Relaxed structures: amorphous Hf81Ta12Al7 oxide

A learned potential made each cell by melting and quenching, and DFT then relaxed it at 0 K.

A cell of the glass, with its volume free (Al2Hf27O67Ta4), relaxed in r2SCAN+rVV10:
100
Lattice="10.6653 0 0 0 10.6653 0 0 0 10.6653" pbc="T T T"
Hf 6.145 5.427 0.021
O 5.278 3.607 0.075
O 5.541 8.745 0.141
O 2.278 2.913 0.319
Hf 3.804 7.641 0.314
O 5.346 1.143 0.418
Hf 9.437 1.02 0.493
O 0.625 0.187 0.944
O 7.819 2.071 0.872
Hf 1.165 8.844 0.923
Ta 7.264 8.827 1.131
Hf 9.223 5.952 1.201
O 2.091 6.942 1.174
O 0.302 4.799 1.273
O 3.218 9.238 1.491
Ta 6.229 2.593 1.644
O 4.618 6.18 1.566
O 7.142 6.808 1.747
O 10.294 7.576 1.856
O 8.851 9.882 1.888
O 6.444 4.471 1.956
O 10.252 2.219 2.282
O 2.272 3.788 2.732
O 6.327 9.355 2.655
Hf 2.727 5.795 2.769
Al 6 5.963 2.893
O 1.127 9.361 2.931
Hf 0.8 0.815 3
O 4.96 2.132 3.048
O 9.058 4.958 3.018
O 2.78 0.852 3.294
Hf 0.259 3.946 3.274
O 7.39 2.464 3.431
Hf 9.791 8.799 3.372
Hf 3.234 9.553 3.562
O 2.873 7.527 3.82
O 5.295 7.193 4.018
O 4.038 4.857 4.131
O 1.156 5.734 4.085
Hf 3.259 2.819 4.25
O 8.198 7.917 4.195
O 10.22 10.574 4.333
O 1.197 2.266 4.495
O 6.545 5.203 4.49
Hf 6.217 1.293 4.635
Hf 8.104 4.012 4.647
Hf 6.354 8.855 4.599
O 4.831 10.218 4.599
O 10.043 3.74 5.145
O 10.515 7.992 5.212
O 7.351 10.48 5.2
Al 5.002 5.866 5.278
O 2.206 9.411 5.45
Hf 1.785 7.289 5.509
O 4.734 2.197 5.705
O 7.325 2.558 6.014
O 2.496 3.676 6.044
Hf 8.724 7.373 6.151
O 6.656 7.516 6.213
Hf 0.144 10.107 6.214
O 9.86 1.262 6.516
Hf 0.621 2.763 6.539
O 8.432 5.391 6.461
O 3.712 6.764 6.46
O 5.147 4.956 6.882
O 9.137 9.267 7.025
O 1.269 5.994 7.058
O 1.544 0.671 7.178
Hf 5.684 3.046 7.306
O 1.145 8.554 7.424
Hf 2.965 4.86 7.614
Hf 8.453 1.814 7.815
O 9.641 3.493 7.768
Hf 5.547 7.31 7.874
O 4.565 9.139 7.855
Hf 2.698 9.822 7.919
O 9.37 7.047 8.113
O 6.422 1.146 8.161
O 1.429 3.464 8.331
O 7.315 3.532 8.447
O 4.044 3.208 8.453
Ta 8.636 5.077 8.478
O 6.86 8.775 8.515
O 6.938 6.057 8.748
Hf 0.84 7.025 8.812
O 9.315 0.46 9.108
Hf 8.812 9.03 9.062
O 3.677 0.409 9.224
Hf 5.708 10.333 9.353
O 2.167 5.563 9.456
O 4.66 6.44 9.529
O 10.283 5.467 9.61
O 2.441 8.461 9.629
O 10.639 8.579 9.931
Hf 3.874 2.191 10.157
O 10.234 2.647 10.246
Ta 0.896 3.923 10.183
O 7.562 10.231 10.447
O 8.107 4.882 10.531
O 8.387 7.693 10.638

A cell of the glass, with its volume free (Al2Hf27O67Ta4), relaxed in r2SCAN+rVV10:
100
Lattice="10.7088 0 0 0 10.7088 0 0 0 10.7088" pbc="T T T"
O 7.098 2.061 0.144
O 10.484 5.979 0.348
Hf 9.203 1.708 0.434
O 9.074 8.516 0.495
Hf 2.314 1.416 0.553
O 2.479 6.001 0.648
O 0.397 0.726 0.766
O 6.299 7.236 0.895
O 5.401 10.103 0.948
Hf 3.459 4.293 1.059
O 10.427 3.368 1.159
Hf 8.377 6.697 1.169
O 1.057 8.093 1.299
O 7.451 4.871 1.542
Hf 10.479 9.688 1.545
O 8.654 0.166 1.74
O 2.78 10.546 1.7
O 4.039 8.158 1.774
O 3.28 2.458 1.863
O 5.028 4.919 2.078
O 8.302 2.553 2.167
Hf 0.989 6.216 2.151
O 1.993 4.553 2.672
O 9.769 5.668 2.677
Hf 5.346 6.859 2.687
Ta 4.107 9.852 2.794
Ta 9.802 3.365 3.067
Al 6.694 4.377 3.062
O 7.54 7.386 3.113
O 0.48 2.085 3.174
Hf 7.504 1.042 3.374
O 10.609 9.704 3.448
O 5.377 0.459 3.47
O 6.293 2.807 3.692
O 0.691 7.063 3.934
O 5.448 8.56 3.968
O 8.309 4.464 4.124
O 3.61 6.503 4.053
Hf 1.918 3.075 4.156
O 6.074 5.616 4.203
O 2.911 9.333 4.233
O 7.998 9.956 4.429
O 3 1.285 4.451
O 8.879 2.071 4.456
O 0.118 4.185 4.548
O 3.79 3.8 4.687
Ta 7.134 8.274 4.845
Hf 9.83 5.904 4.901
Hf 4.844 2.05 5.011
Hf 2.209 7.541 5.163
Hf 9.968 9.644 5.288
O 8.98 7.754 5.379
O 6.714 1.346 5.637
Hf 4.622 5.461 5.565
O 0.221 0.689 5.706
Hf 2.137 0.029 5.787
Hf 7.809 3.324 5.795
O 1.032 8.971 6.007
O 0.955 6.048 6.144
O 1.53 2.924 6.176
O 5.801 3.717 6.215
O 6.3 6.984 6.324
O 6.518 9.45 6.508
O 8.643 5.153 6.553
O 3.658 7.077 6.553
O 3.621 9.847 6.831
O 4.11 1.726 6.993
O 8.705 2.149 7.139
O 9.245 10.24 7.225
Hf 7.407 0.465 7.325
Hf 1.586 4.572 7.283
O 3.585 4.615 7.4
Hf 4.974 8.407 7.386
Hf 10.622 1.476 7.603
O 1.79 0.612 7.852
Hf 7.55 6.317 8.013
Al 3.569 0.393 8.182
Hf 4.941 3.311 8.157
O 8.914 7.687 8.191
O 6.203 1.7 8.399
O 0.293 3.36 8.371
O 6.619 4.48 8.429
O 5.963 7.476 8.888
O 4.865 9.907 8.941
O 1.087 5.66 8.984
Hf 9.288 9.302 9.178
O 9.749 0.832 9.348
O 7.4 10.263 9.32
O 3.33 7.915 9.557
O 0.491 9.004 9.551
O 3.764 1.256 9.796
O 9.018 3.519 9.949
O 7.98 5.937 10.01
Ta 0.126 4.27 10.14
Hf 1.518 7.386 10.068
Hf 5.897 0.643 10.161
O 4.901 3.829 10.212
Hf 7.046 4.106 10.396
O 1.846 3.366 10.497
Hf 5.011 8.37 10.534

A cell of the glass, with its volume free (Al2Hf26O65Ta4), relaxed in r2SCAN+rVV10:
97
Lattice="10.5568 0 0 0 10.5568 0 0 0 10.5568" pbc="T T T"
O 7.463 4.901 0.104
Hf 0.454 3.64 0.308
O 10.093 8.353 0.25
O 10.125 0.66 0.423
Hf 5.69 1.794 0.357
O 7.68 1.508 0.738
O 6.945 7.311 0.683
O 3.186 4.925 0.807
O 2.075 7.635 0.883
Hf 6.839 9.266 0.908
O 1.905 2.437 1.149
Hf 0.707 9.749 1.24
Hf 0.251 6.746 1.259
O 4.674 8.53 1.339
O 2.739 10.416 1.363
O 5.645 0.222 1.672
Ta 7.279 5.583 1.849
O 4.847 2.796 1.912
Hf 3.722 6.674 1.886
O 9.771 2.919 2.017
O 0.775 4.89 2.032
Hf 8.902 1.127 2.321
O 5.519 5.958 2.331
O 8.968 6.464 2.325
O 8.308 9.51 2.284
Hf 3.025 3.619 2.428
O 7.219 3.975 2.82
O 0.325 8.236 2.815
O 0.13 0.344 2.911
Hf 4.076 9.849 2.88
Al 10.536 3.879 3.28
O 2.999 5.411 3.317
O 3.241 7.98 3.416
O 1.465 2.95 3.699
O 7.41 1.279 3.791
Hf 5.912 2.793 3.826
Hf 8.952 7.989 3.855
O 5.782 8.909 3.878
O 2.399 10.181 4.011
O 4.922 0.838 4.157
O 3.982 3.352 4.291
O 7.359 6.881 4.469
Hf 1.159 1.117 4.587
O 9.627 4.459 4.609
Hf 1.56 8.339 4.571
Ta 6.411 10.442 4.887
O 8.189 9.537 4.984
O 9.828 1.808 5.102
O 1.673 6.238 5.28
O 10.209 7.563 5.294
Hf 3.101 4.845 5.351
O 4.556 6.213 5.408
Ta 5.888 7.449 5.517
O 6.299 3.213 5.685
O 0.305 10.009 5.707
O 5.375 9.279 6.236
Hf 9.144 0.305 6.338
O 2.165 0.913 6.325
O 1.341 3.58 6.284
Hf 9.688 3.615 6.344
O 2.082 8.331 6.492
O 7.019 0.487 6.659
Ta 0.915 6.693 7.049
O 3.903 4.065 7.184
O 6.405 7.105 7.243
O 4.515 1.609 7.381
O 9.289 1.925 7.543
Hf 2.549 2.511 7.463
O 10.159 5.319 7.459
Hf 5.909 3.254 7.605
O 7.901 4.099 7.562
Hf 1.455 9.878 7.698
Hf 5.322 10.461 7.996
O 2.3 6.003 8.054
O 0.257 8.058 8.207
O 3.47 9.561 8.172
O 9.685 10.157 8.209
O 1.532 1.23 8.666
O 5.571 4.946 8.837
O 6.66 1.719 8.968
O 8.333 7.05 8.993
Hf 8.808 5.05 9.073
Al 9.312 8.586 9.206
O 1.826 3.611 9.27
Hf 3.534 4.894 9.344
Hf 6.226 6.882 9.267
Hf 8.765 1.181 9.449
O 5.671 8.851 9.387
O 4.147 2.802 9.796
O 9.441 3.15 9.776
O 1.702 9.76 9.883
O 7.999 9.769 9.886
O 4.463 0.352 10.011
O 4.183 6.83 9.95
Hf 3.561 8.828 10.149
O 10.459 5.529 10.248
Hf 2.655 1.288 10.288

A cell of the glass, with its volume free (Al2Hf27O67Ta4), relaxed in r2SCAN+rVV10:
100
Lattice="10.6832 0 0 0 10.6832 0 0 0 10.6832" pbc="T T T"
O 2.025 0.396 0.117
O 8.712 2.706 0.332
O 0.757 9.014 0.305
Hf 7.873 4.634 0.41
Hf 1.989 2.466 0.474
O 3.517 8.373 0.505
O 9.892 5.257 0.695
O 10.136 0.798 0.775
O 6.787 6.307 0.987
Hf 10.325 7.35 0.989
O 6.008 8.658 1.151
Hf 2.835 5.503 1.416
Hf 6.905 10.566 1.377
Ta 0.71 10.371 1.813
O 1.13 6.325 1.949
O 0.366 3.243 2.012
O 2.976 3.631 2.025
Ta 9.278 2.17 2.142
O 5.092 0.084 2.339
O 1.803 1.263 2.292
O 7.552 1.441 2.406
O 8.299 4.085 2.43
Hf 4.22 8.888 2.388
O 9.143 6.756 2.517
O 2.266 9.391 2.509
O 8.019 9.392 2.526
O 3.901 6.726 2.605
Hf 7.252 7.447 2.712
Hf 10.312 5.032 2.894
O 10.65 8.959 3.014
O 10.036 0.621 3.113
Hf 1.924 2.742 3.642
O 5.644 8.15 3.714
O 1.347 4.78 3.947
O 6.47 5.699 3.973
O 9.596 3.015 4.097
O 3.715 2.023 4.304
O 3.74 9.582 4.324
Hf 5.008 0.37 4.398
Hf 7.735 4.172 4.445
Hf 8.995 9.987 4.366
Hf 4.611 6.525 4.527
Hf 1.676 9.036 4.494
O 8.248 8.036 4.742
O 6.976 0.014 4.792
O 9.333 5.515 4.758
O 6.308 2.722 4.897
O 1.149 0.237 5.078
O 2.653 7.052 5.12
O 3.798 4.73 5.23
O 1.369 2.991 5.585
O 10.343 8.979 5.71
O 9.148 0.826 5.842
Hf 4.545 3.008 5.884
Hf 1.665 5.039 5.997
Ta 9.31 7.103 6.054
Hf 10.162 2.642 6.261
O 8.244 3.468 6.292
O 0.468 6.645 6.276
O 4.817 0.848 6.374
O 4.921 7.372 6.38
O 2.39 9.259 6.36
Hf 7.226 1.244 6.502
O 7.662 6.057 6.768
Hf 0.819 10.398 7.054
Hf 2.975 7.611 7.207
O 0.161 4.31 7.398
Al 6.174 6.745 7.406
O 3.404 3.037 7.544
O 5.905 2.566 7.585
O 7.024 10.311 7.578
O 0.225 1.513 7.729
O 2.661 5.635 7.765
O 9.247 7.879 7.85
O 5.452 5.2 7.905
Hf 7.282 4.065 8.1
O 2.584 0.26 8.235
O 8.317 2.152 8.255
Hf 4.294 1.247 8.423
O 1.457 8.735 8.492
O 9.935 10.097 8.721
O 3.978 8.104 8.842
O 6.571 7.665 8.875
Hf 7.943 9.226 8.912
Hf 3.841 4.413 9.034
O 8.76 4.863 9.207
Al 10.516 8.35 9.179
Hf 0.128 4.801 9.404
Hf 9.625 1.379 9.503
O 0.414 6.751 9.734
Ta 2.775 9.601 9.812
O 4.523 10.499 9.82
O 0.415 2.777 9.92
O 6.406 3.961 9.939
O 3.711 2.549 9.986
O 7.734 0.056 10.257
O 2.074 4.556 10.343
Hf 5.28 7.409 10.422
O 9.029 8.22 10.412
O 4.257 5.732 10.604
